Relaxed surfaces of TiV2 (P-3m1)

Miller indices refer to the conventional cell with roughly a = 4.3 Å, c = 2.7 Å. A slab's termination, or an adsorbate's site, needn't be the most stable one. Unless it was free, the lattice is the bulk crystal's, which may come from another functional.

A (01-11) slab (10 Ti and 20 V atoms), relaxed in r2SCAN+rVV10:
30
Lattice="4.3046 0 0 0 9.317 0 0 0 23.7842" pbc="T T F"
Ti 0 0.027 7.5
V 2.152 1.583 7.471
Ti 2.152 4.685 7.5
V 0 6.241 7.471
V 0 2.998 7.673
V 2.152 7.656 7.673
V 0 4.582 9.559
V 2.152 9.241 9.559
V 0 1.377 9.727
Ti 2.152 3.006 9.677
V 2.152 6.036 9.727
Ti 0 7.665 9.677
V 0 2.904 11.837
V 2.152 7.562 11.837
Ti 2.152 1.308 11.892
V 2.152 4.37 11.948
Ti 0 5.966 11.892
V 0 9.029 11.948
V 0 1.239 14.057
Ti 0 4.268 14.107
V 2.152 5.897 14.057
Ti 2.152 8.926 14.107
V 2.152 2.692 14.225
V 0 7.35 14.225
V 2.152 4.277 16.111
V 0 8.935 16.111
V 2.152 1.033 16.313
Ti 0 2.589 16.284
V 0 5.691 16.313
Ti 2.152 7.247 16.284

A (11-20) slab (10 Ti and 20 V atoms), relaxed in r2SCAN+rVV10:
30
Lattice="5.5873 0 0 0 7.4557 0 0 0 23.3091" pbc="T T F"
V 1.058 1.282 7.413
V 3.851 1.282 7.413
V 1.736 6.174 7.413
V 4.53 6.174 7.413
Ti 0 3.728 7.482
Ti 2.794 3.728 7.482
Ti 0 0 9.488
Ti 2.794 0 9.488
V 1.794 2.5 9.486
V 4.588 2.5 9.486
V 0.999 4.956 9.486
V 3.793 4.956 9.486
V 1.013 1.236 11.655
V 3.806 1.236 11.655
Ti 0 3.728 11.655
Ti 2.794 3.728 11.655
V 1.781 6.22 11.655
V 4.575 6.22 11.655
Ti 0 0 13.821
Ti 2.794 0 13.821
V 1.794 2.5 13.823
V 4.588 2.5 13.823
V 0.999 4.956 13.823
V 3.793 4.956 13.823
Ti 0 3.728 15.827
Ti 2.794 3.728 15.827
V 1.058 1.282 15.896
V 3.851 1.282 15.896
V 1.736 6.174 15.896
V 4.53 6.174 15.896

A (10-11) slab (10 Ti and 20 V atoms), relaxed in r2SCAN+rVV10:
30
Lattice="4.3046 0 0 0 9.317 0 0 0 24.9907" pbc="T T F"
V 0 2.787 7.477
V 2.152 7.446 7.477
Ti 0 0.015 8.06
Ti 2.152 4.674 8.06
V 2.152 2.08 8.723
V 0 6.739 8.723
V 0 4.286 9.564
V 2.152 8.945 9.564
Ti 0 1.673 10.234
Ti 2.152 6.332 10.234
V 2.152 3.756 10.94
V 0 8.415 10.94
V 2.152 1.306 11.843
V 0 5.965 11.843
Ti 0 3.351 12.495
Ti 2.152 8.009 12.495
V 0 0.737 13.148
V 2.152 5.395 13.148
V 2.152 2.945 14.051
V 0 7.603 14.051
Ti 2.152 0.369 14.756
Ti 0 5.028 14.756
V 0 2.415 15.427
V 2.152 7.074 15.427
V 2.152 4.621 16.268
V 0 9.279 16.268
Ti 2.152 2.028 16.931
Ti 0 6.686 16.931
V 0 3.914 17.514
V 2.152 8.572 17.514

A (20-21) slab (8 Ti and 16 V atoms), relaxed in r2SCAN+rVV10:
24
Lattice="4.3046 0 0 2.1523 6.7168 0 0 0 25.652" pbc="T T F"
V 4.305 0.11 7.438
Ti 4.305 4.646 7.444
V 2.152 2.655 7.521
V 4.305 2.489 8.914
V 2.152 4.835 8.949
Ti 2.152 0.235 8.98
V 4.305 0.408 10.544
Ti 2.152 2.578 10.489
V 4.305 4.773 10.454
V 2.152 0.349 11.972
V 4.305 2.745 12.094
Ti 2.152 4.878 12.085
Ti 4.305 0.534 13.566
V 2.152 2.666 13.558
V 4.305 5.063 13.68
V 2.152 5.004 15.107
V 2.152 0.639 15.197
Ti 4.305 2.834 15.163
V 4.305 0.577 16.703
V 2.152 2.923 16.738
Ti 4.305 5.177 16.672
V 4.305 2.757 18.131
Ti 2.152 0.767 18.208
V 2.152 5.302 18.214

A (21-31) slab (18 Ti and 36 V atoms), relaxed in r2SCAN+rVV10:
54
Lattice="7.0532 0 0 -1.799 10.1044 0 0 0 25.5232" pbc="T T F"
V 2.544 1.201 7.545
V 1.644 6.253 7.545
Ti 6.175 4.849 7.846
Ti 5.276 9.902 7.846
V 3.308 3.731 8.187
V 2.408 8.783 8.187
V 0.436 2.386 8.628
V -0.464 7.438 8.628
Ti 4.817 1.162 9.008
Ti 3.917 6.214 9.008
V 1.15 4.854 9.404
V 0.251 9.906 9.404
V 5.299 3.652 9.84
V 4.399 8.704 9.84
Ti 2.604 2.285 10.235
Ti 1.704 7.337 10.235
V -0.145 0.943 10.603
V -1.045 5.996 10.603
V 3.125 4.787 11.108
V 2.225 9.839 11.108
Ti 0.411 3.429 11.517
Ti -0.489 8.482 11.517
V 4.735 2.102 11.87
V 3.836 7.154 11.87
V 1.819 0.875 12.396
V 0.92 5.927 12.396
Ti 5.254 4.603 12.762
Ti 4.355 9.655 12.762
V 2.535 3.279 13.127
V 1.636 8.331 13.127
V 6.673 2.052 13.653
V 5.773 7.104 13.653
Ti 3.944 0.724 14.006
Ti 3.045 5.777 14.006
V 0.33 4.419 14.415
V -0.569 9.471 14.415
V 4.5 3.21 14.92
V 3.601 8.263 14.92
Ti 1.751 1.869 15.289
Ti 0.851 6.922 15.289
V 6.109 0.502 15.683
V 5.209 5.554 15.683
V 2.305 4.352 16.119
V 1.406 9.404 16.119
Ti -0.462 2.992 16.515
Ti -1.361 8.044 16.515
V 3.919 1.768 16.895
V 3.019 6.82 16.895
V 1.047 0.423 17.336
V 0.147 5.475 17.336
Ti 4.333 4.357 17.677
Ti 3.433 9.409 17.677
V 1.811 2.953 17.979
V 0.912 8.005 17.979
